Relaxed surfaces of Sc4KS6 (Cmcm)

Miller indices refer to the conventional cell with roughly a = 3.7 Å, b = 12.4 Å, c = 19.8 Å. A slab's termination, or an adsorbate's site, needn't be the most stable one. Unless it was free, the lattice is the bulk crystal's, which may come from another functional.

A (134) slab (10 K, 60 S and 40 Sc atoms), relaxed in r2SCAN+rVV10 with the first 38 atoms held:
110
Lattice="8.3458 0 0 1.6641 22.5749 0 0 0 27.8331" pbc="T T F"
S 2.502 8.824 11.83
Sc 7.464 15.264 11.943
S 7.439 10.334 12.029
Sc 4.962 9.878 12.088
Sc 8.382 19.066 12.149
S 4.737 0.952 12.604
K 1.436 12.222 12.636
S 5.004 16.032 12.71
S 5.844 19.615 12.711
K 7.748 0.851 12.785
S 4.447 12.12 12.817
Sc 4.222 3.195 13.332
Sc 2.466 16.582 13.272
S 1.745 2.739 13.392
Sc 3.384 20.384 13.478
S 6.682 4.249 13.591
Sc 0.875 5.014 13.77
S 3.341 5.858 13.917
S 7.439 13.721 13.935
S 8.346 17.145 13.917
S 9.253 20.569 13.898
Sc 5.807 6.701 14.063
S 8.345 7.467 14.242
S 4.936 8.976 14.441
Sc 4.962 13.906 14.355
Sc 2.459 8.521 14.501
Sc 5.88 17.708 14.561
K 7.28 10.865 15.048
S 3.898 22.17 15.016
S 2.502 14.675 15.122
S 3.341 18.258 15.123
S 1.945 10.763 15.229
K 6.91 22.068 15.197
Sc 1.72 1.837 15.745
Sc 8.309 15.224 15.684
S 7.589 1.382 15.804
Sc 9.227 19.026 15.89
S 4.18 2.891 16.004
S 1.537 4.81 6.882
K 6.592 15.422 7.815
S 9.699 18.794 7.982
K 1.667 2.228 8.356
S 6.686 5.587 8.512
Sc 0.858 6.164 8.518
S 3.321 7.17 8.848
S 4.155 0.436 8.877
Sc 7.506 19.381 8.917
S 3.977 16.321 9.023
Sc 5.797 7.752 9.125
S 8.299 8.643 9.084
S 5.012 19.753 9.118
S 1.494 11.692 9.183
Sc 2.441 9.476 9.421
S 5.005 10.223 9.443
Sc 7.501 11.185 9.751
Sc 1.765 16.942 9.76
Sc 2.5 20.219 9.809
K 3.903 13.41 10.077
S 7.555 2.542 10.226
S 6.97 13.567 10.18
Sc 5.262 1.909 10.33
S 7.474 17.319 10.296
S 8.369 21.016 10.464
Sc 6.809 4.766 10.844
Sc 4.925 17.816 10.795
S 4.249 4.073 10.885
Sc 5.7 21.545 10.877
S 0.878 5.646 11.17
Sc 3.357 6.405 11.313
S 3.32 21.906 11.419
S 1.587 15.088 11.457
S 5.835 7.219 11.554
S 2.533 18.497 11.595
Sc 8.315 8.048 11.672
Sc 6.712 3.667 16.162
S 5.813 15.793 16.238
S 0.846 4.497 16.279
S 5.026 12.385 16.414
S 6.758 19.202 16.377
Sc 3.324 5.311 16.52
S 5.803 6.069 16.663
S 2.432 7.643 16.948
Sc 8.219 6.95 16.989
Sc 2.645 12.746 16.956
Sc 3.421 16.474 17.038
S 8.323 13.274 17.369
Sc 1.42 9.806 17.503
S 9.218 16.971 17.537
S 7.472 9.174 17.607
S 9.722 20.723 17.653
K 4.443 20.88 17.756
Sc 5.846 14.072 18.024
Sc 7.527 0.531 18.082
Sc 6.581 17.348 18.073
S 1.676 1.493 18.391
Sc 4.241 2.24 18.413
S 5.188 0.023 18.65
S 6.729 3.072 18.75
Sc 0.885 3.963 18.708
S 3.334 14.537 18.716
S 4.369 17.97 18.81
Sc 9.186 14.909 18.916
S 3.36 4.546 18.985
S 2.526 11.28 18.956
Sc 5.824 5.551 19.315
S 8.341 6.129 19.321
K 5.015 9.488 19.478
S 6.993 15.496 19.851
K 1.753 18.868 20.018
S 5.144 6.906 20.951
